Relaxed surfaces of HoY3O6 (Ia-3)

Miller indices refer to the conventional cell with roughly a = 10.6 Å. A slab's termination, or an adsorbate's site, needn't be the most stable one. Unless it was free, the lattice is the bulk crystal's, which may come from another functional.

A (111) slab (16 Ho, 96 O and 48 Y atoms), relaxed in r2SCAN+rVV10:
160
Lattice="14.9481 0 0 7.4741 12.9455 0 0 0 26.5995" pbc="T T F"
O 14.971 2.08 7.747
O 9.264 11.886 7.747
O 20.61 11.925 7.747
O 3.813 1.941 8.069
O 11.361 2.332 8.069
O 7.248 8.673 8.069
O 7.282 2.207 8.205
O 9.395 5.203 8.205
O 12.921 5.189 8.241
O 5.745 5.535 8.205
O 18.942 8.595 8.241
O 12.982 12.106 8.241
Ho 0 0 8.498
Y 11.559 0.188 8.645
Y 1.857 2.841 8.645
Y 9.351 2.995 8.553
Y 5.392 3.35 8.553
Y 7.679 6.601 8.553
Y 9.006 9.917 8.645
Ho 7.375 0.079 8.825
Y 13.326 3.095 8.797
Ho 11.192 6.348 8.825
Ho 3.855 6.518 8.825
Y 20.553 9.993 8.797
Y 10.965 12.803 8.797
Y 14.628 6.284 9.056
Y 17.141 9.526 9.056
Y 13.076 10.081 9.056
O 16.615 7.301 9.176
O 12.964 7.851 9.176
O 15.266 10.739 9.176
O 9.453 0.749 9.401
O 3.397 4.385 9.401
O 9.573 7.812 9.401
O 15.302 4.245 9.597
O 10.973 10.516 9.597
O 18.569 11.13 9.597
O 13.218 0.947 9.795
O 1.685 1.025 9.795
O 7.52 10.973 9.795
O 5.769 3.246 10.72
O 9.253 3.373 10.72
O 7.401 6.327 10.72
O 7.142 0.078 10.97
O 11.31 6.146 10.97
O 3.971 6.722 10.97
O 12.937 3.523 11.121
O 20.377 9.442 11.121
O 11.531 12.926 11.121
O 14.662 6.516 11.244
O 16.922 9.44 11.244
O 13.26 9.935 11.244
Y 9.113 1.214 11.566
Y 3.969 4.447 11.566
Y 16.796 7.223 11.595
Y 9.341 7.285 11.566
Y 12.806 7.733 11.595
Y 15.243 10.934 11.595
Ho 7.474 4.315 11.77
Ho 14.927 4.267 11.786
Ho 11.18 10.83 11.786
Ho 18.737 10.793 11.786
Y 2.105 0.904 11.949
Y 13.112 1.371 11.949
Y 7.205 10.67 11.949
Y 5.565 1.359 11.966
Y 10.989 4.14 11.966
Y 5.868 7.447 11.966
O 15.205 2.127 12.316
O 9.187 11.66 12.316
O 20.452 12.104 12.316
O 16.958 5.118 12.445
O 10.901 8.646 12.445
O 16.985 12.127 12.445
O 10.976 1.918 12.559
O 3.647 2.481 12.559
O 7.799 8.547 12.559
O 7.544 2.309 12.828
O 5.702 5.257 12.828
O 9.176 5.379 12.828
O 13.246 7.566 13.771
O 16.72 7.688 13.771
O 14.878 10.636 13.771
O 14.623 4.399 14.04
O 18.775 10.465 14.04
O 11.446 11.027 14.04
O 5.437 0.818 14.154
O 11.521 4.299 14.154
O 5.464 7.828 14.154
O 1.97 0.841 14.283
O 13.235 1.286 14.283
O 7.217 10.819 14.283
Y 16.554 5.499 14.634
Y 11.433 8.805 14.634
Y 16.857 11.587 14.634
Y 15.217 2.275 14.651
Y 9.31 11.575 14.651
Y 20.317 12.041 14.651
Ho 11.242 2.115 14.813
Ho 3.685 2.152 14.813
Ho 14.948 8.63 14.829
Ho 7.495 8.678 14.813
Y 7.18 2.011 15.005
Y 9.616 5.212 15.005
Y 5.626 5.722 15.005
Y 13.081 5.661 15.033
Y 18.453 8.498 15.033
Y 13.31 11.732 15.033
O 9.162 3.01 15.356
O 5.5 3.506 15.356
O 7.76 6.43 15.356
O 10.891 0.02 15.478
O 2.045 3.503 15.478
O 9.485 9.422 15.478
O 18.452 6.224 15.629
O 11.112 6.8 15.629
O 15.281 12.868 15.629
O 15.022 6.619 15.88
O 13.169 9.572 15.88
O 16.653 9.7 15.88
O 14.903 1.972 16.804
O 20.737 11.92 16.804
O 9.205 11.999 16.804
O 3.853 1.815 17.003
O 11.449 2.429 17.003
O 7.12 8.701 17.003
O 12.849 5.134 17.198
O 19.026 8.561 17.198
O 12.97 12.196 17.198
O 7.156 2.207 17.423
O 9.459 5.094 17.423
O 5.807 5.644 17.423
Y 9.346 2.865 17.544
Y 5.282 3.419 17.544
Y 7.794 6.662 17.544
Y 11.457 0.143 17.802
Y 1.869 2.952 17.802
Ho 18.567 6.427 17.774
Ho 11.231 6.598 17.774
Y 9.096 9.85 17.802
Ho 15.047 12.866 17.774
Y 13.416 3.029 17.955
Y 14.743 6.344 18.046
Y 17.03 9.596 18.046
Y 13.071 9.951 18.046
Y 20.565 10.104 17.955
Y 10.863 12.758 17.955
Ho 0 0 18.101
O 9.44 0.839 18.359
O 3.48 4.35 18.359
O 16.677 7.41 18.394
O 13.027 7.743 18.394
O 9.501 7.756 18.359
O 15.14 10.738 18.394
O 15.174 4.273 18.53
O 11.062 10.614 18.53
O 18.609 11.004 18.53
O 1.813 1.02 18.853
O 13.158 1.06 18.853
O 7.451 10.866 18.853

A (110) slab (8 Ho, 48 O and 24 Y atoms), relaxed in r2SCAN+rVV10 with the first 33 atoms held:
80
Lattice="9.1538 0 0 -3.0513 8.6303 0 0 0 28.985" pbc="T T F"
O -0.473 2.308 11.647
Ho 4.577 0 11.728
Ho -1.526 4.315 11.728
O 6.575 6.322 11.808
O 6.82 0.092 12.048
Y 1.726 2.016 11.972
O 4.048 2.192 11.968
O 6.575 3.242 13.425
O 4.048 5.585 13.446
Y -1.326 7.41 13.351
O -0.473 5.249 13.506
Y 7.828 1.361 13.596
Y 1.726 5.677 13.596
O 2.055 3.461 13.687
O 0.865 7.835 13.746
O 0.865 0.807 13.767
Y 4.377 3.378 13.841
O 3.916 8.618 15.144
Y 7.428 4.457 15.22
O -2.334 6.704 15.225
O 3.769 1.834 15.384
Ho 1.526 2.158 15.465
O -0.717 2.481 15.545
Ho 4.577 6.473 15.465
O 2.334 6.241 15.705
Y 1.726 8.489 15.709
O 5.238 4.327 15.785
Y 7.828 0.937 17.088
O 0.996 0.854 17.243
O 2.186 3.508 17.162
O -0.865 5.11 17.183
Y 4.377 2.954 17.333
Y -1.726 7.269 17.333
O 0.863 4.242 7.74
O 3.798 2.331 7.805
Y 4.299 0.209 7.923
O 6.63 5.898 7.983
O 2.443 6.974 8.028
Ho 1.54 2.222 8.133
Ho 4.597 6.508 8.172
O -0.649 1.957 8.325
Y -1.236 4.158 8.294
O 2.26 0.024 8.369
Y 1.72 5.333 9.457
O 5.224 0.815 9.741
O 4.033 5.216 9.737
O 5.233 7.811 9.688
Y 4.397 2.981 9.845
Y -1.719 7.245 9.772
O 2.079 3.092 10.026
O 6.586 3.373 9.988
O -0.467 5.379 9.995
Y 7.45 1.256 10.089
O -0.727 8.527 11.393
O 2.056 6.441 11.467
Y 4.366 6.629 11.526
O 0.469 7.686 17.417
O 5.619 1.069 17.503
Y 1.312 5.551 17.539
O 5.089 7.341 17.512
O 8.187 2.163 18.909
O 5.426 4.215 18.903
Y 1.358 2.31 18.953
O 2.551 6.629 19.143
Ho -1.507 4.33 19.236
Ho 4.546 0.042 19.285
O 3.533 2.033 19.269
O -2.044 6.533 19.437
Y 4.763 6.344 19.547
O 0.738 4.423 19.557
Y 4.899 3.123 20.747
O 5.722 1.044 20.767
O 0.994 1.242 20.851
Y 7.825 1.392 20.929
Y 1.746 5.709 20.908
O 0.431 7.452 20.943
Y -1.733 7.826 21.127
O 5.228 7.817 21.086
O 7.052 3.495 21.181
O 3.73 4.944 21.151

A (111) slab (24 Ho, 144 O and 72 Y atoms), relaxed in r2SCAN+rVV10 with the first 80 atoms held:
240
Lattice="14.9481 0 0 7.4741 12.9455 0 0 0 32.702" pbc="T T F"
O 13.251 7.557 13.773
O 16.726 7.697 13.773
O 14.868 10.637 13.773
O 14.628 4.407 14.017
O 18.766 10.464 14.017
O 11.451 11.019 14.017
O 5.435 0.807 14.165
O 11.532 4.303 14.165
O 5.456 7.835 14.165
O 1.959 0.854 14.296
O 13.229 1.27 14.296
O 7.234 10.822 14.296
Y 15.193 2.299 14.625
Y 16.572 5.535 14.625
Y 11.456 8.772 14.625
Y 9.343 11.584 14.625
Y 16.817 11.584 14.625
Y 20.309 12.008 14.625
Ho 3.737 2.158 14.825
Ho 11.211 2.158 14.825
Ho 7.474 8.63 14.825
Ho 14.948 8.63 14.825
Y 7.229 2.016 15.025
Y 9.587 5.253 15.025
Y 5.606 5.677 15.025
Y 13.08 5.677 15.025
Y 18.44 8.489 15.025
Y 13.324 11.725 15.025
O 9.193 3.046 15.355
O 5.515 3.461 15.355
O 7.714 6.439 15.355
O 10.891 0.012 15.486
O 2.039 3.508 15.486
O 9.492 9.425 15.486
O 18.445 6.241 15.634
O 11.131 6.796 15.634
O 15.269 12.853 15.634
O 15.029 6.624 15.878
O 13.17 9.564 15.878
O 16.646 9.703 15.878
O 14.868 2.007 16.824
O 20.725 11.872 16.824
O 9.252 12.012 16.824
O 3.818 1.834 17.068
O 11.451 2.389 17.068
O 7.153 8.722 17.068
O 12.909 5.122 17.216
O 19.006 8.618 17.216
O 12.93 12.15 17.216
O 7.234 2.192 17.347
O 9.433 5.169 17.347
O 5.755 5.585 17.347
Y 11.456 0.141 17.677
Y 1.869 2.954 17.677
Y 9.343 2.954 17.677
Y 5.361 3.378 17.677
Y 7.719 6.614 17.677
Y 9.098 9.85 17.677
Ho 0 0 17.877
Ho 7.474 0 17.877
Ho 3.737 6.473 17.877
Ho 11.211 6.473 17.877
Y 13.324 3.095 18.077
Y 14.703 6.331 18.077
Y 17.061 9.568 18.077
Y 13.08 9.992 18.077
Y 20.554 9.992 18.077
Y 10.966 12.804 18.077
O 16.667 7.361 18.406
O 12.989 7.777 18.406
O 15.188 10.754 18.406
O 9.492 0.795 18.537
O 3.416 4.327 18.537
O 9.513 7.823 18.537
O 15.269 4.223 18.685
O 10.971 10.556 18.685
O 18.605 11.112 18.685
O 13.17 0.934 18.929
O 1.698 1.073 18.929
O 7.555 10.939 18.929
O 14.967 2.076 7.755
O 9.262 11.891 7.755
O 20.615 11.924 7.755
O 3.811 1.942 8.069
O 11.361 2.33 8.069
O 7.25 8.674 8.069
O 7.282 2.209 8.204
O 9.394 5.202 8.204
O 12.919 5.187 8.238
O 5.746 5.534 8.204
O 18.945 8.595 8.238
O 12.98 12.109 8.238
Ho 0 0 8.511
Y 11.558 0.186 8.643
Y 1.856 2.842 8.643
Y 9.352 2.994 8.555
Y 5.391 3.35 8.555
Y 7.679 6.602 8.555
Y 9.008 9.917 8.643
Ho 7.373 0.083 8.823
Y 13.322 3.093 8.803
Ho 11.189 6.344 8.823
Ho 3.86 6.518 8.823
Y 20.556 9.991 8.803
Y 10.966 12.807 8.803
Y 14.628 6.284 9.046
Y 17.14 9.526 9.046
Y 13.076 10.081 9.046
O 16.616 7.302 9.172
O 12.963 7.85 9.172
O 15.265 10.739 9.172
O 9.451 0.748 9.399
O 3.396 4.386 9.399
O 9.575 7.811 9.399
O 15.301 4.247 9.59
O 10.976 10.516 9.59
O 18.568 11.127 9.59
O 13.211 0.943 9.806
O 1.686 1.033 9.806
O 7.526 10.969 9.806
O 5.766 3.241 10.72
O 9.258 3.373 10.72
O 7.398 6.331 10.72
O 7.138 0.077 10.967
O 11.313 6.144 10.967
O 3.971 6.725 10.967
O 12.933 3.521 11.126
O 20.381 9.439 11.126
O 11.531 12.93 11.126
O 14.664 6.518 11.236
O 16.919 9.44 11.236
O 13.261 9.932 11.236
Y 9.111 1.216 11.567
Y 3.972 4.447 11.567
Y 16.798 7.226 11.584
Y 9.34 7.282 11.567
Y 12.807 7.731 11.584
Y 15.24 10.935 11.584
Ho 7.474 4.315 11.776
Ho 14.926 4.274 11.777
Ho 11.186 10.828 11.777
Ho 18.732 10.789 11.777
Y 2.111 0.913 11.959
Y 5.574 1.36 11.979
Y 13.102 1.371 11.959
Y 10.983 4.147 11.979
Y 5.865 7.438 11.979
Y 7.21 10.661 11.959
O 15.199 2.129 12.321
O 9.193 11.664 12.321
O 20.453 12.098 12.321
O 16.959 5.125 12.438
O 10.907 8.641 12.438
O 16.978 12.125 12.438
O 10.969 1.92 12.584
O 3.652 2.486 12.584
O 7.801 8.539 12.584
O 7.551 2.304 12.817
O 5.694 5.254 12.817
O 9.177 5.387 12.817
O 5.771 3.243 19.885
O 9.254 3.376 19.885
O 7.397 6.326 19.885
O 7.147 0.091 20.118
O 11.296 6.144 20.118
O 3.979 6.71 20.118
O 12.937 3.505 20.264
O 20.392 9.451 20.264
O 11.515 12.935 20.264
O 14.698 6.501 20.381
O 16.917 9.478 20.381
O 13.23 9.912 20.381
Y 9.083 1.192 20.723
Y 3.965 4.483 20.723
Y 9.374 7.27 20.723
Y 16.794 7.259 20.743
Y 12.838 7.717 20.743
Y 15.212 10.915 20.743
Ho 7.474 4.315 20.926
Ho 14.97 4.357 20.925
Ho 11.236 10.748 20.925
Ho 18.638 10.786 20.925
Y 2.141 0.9 21.118
Y 5.608 1.348 21.135
Y 13.098 1.405 21.118
Y 10.977 4.183 21.135
Y 5.837 7.415 21.135
Y 7.182 10.641 21.118
O 15.232 2.112 21.466
O 9.161 11.643 21.466
O 20.451 12.136 21.466
O 16.964 5.109 21.576
O 10.891 8.645 21.576
O 16.99 12.136 21.576
O 10.977 1.905 21.735
O 3.635 2.487 21.735
O 7.81 8.554 21.735
O 7.55 2.299 21.982
O 5.69 5.257 21.982
O 9.182 5.389 21.982
O 13.262 7.597 22.896
O 16.686 7.687 22.896
O 14.896 10.607 22.896
O 14.595 4.383 23.112
O 18.803 10.448 23.112
O 11.446 11.059 23.112
O 5.373 0.819 23.303
O 11.552 4.244 23.303
O 5.497 7.883 23.303
O 1.985 0.78 23.53
O 13.28 1.329 23.53
O 7.157 10.837 23.53
Y 15.268 2.347 23.656
Y 9.346 11.495 23.656
Y 20.23 12.049 23.656
Ho 11.088 2.112 23.879
Ho 3.759 2.287 23.879
Y 16.574 5.537 23.899
Ho 7.575 8.547 23.879
Y 11.456 8.769 23.899
Y 16.814 11.585 23.899
Y 7.269 2.029 24.147
Y 9.557 5.281 24.147
Y 5.596 5.636 24.147
Y 13.092 5.788 24.059
Y 18.338 8.444 24.059
Y 13.415 11.659 24.059
Ho 14.948 8.63 24.191
O 10.952 0.035 24.464
O 9.202 3.096 24.498
O 2.029 3.443 24.464
O 5.554 3.428 24.498
O 7.666 6.421 24.498
O 9.442 9.467 24.464
O 18.535 6.301 24.633
O 11.137 6.688 24.633
O 15.172 12.902 24.633
O 14.929 6.555 24.947
O 13.16 9.684 24.947
O 16.755 9.652 24.947
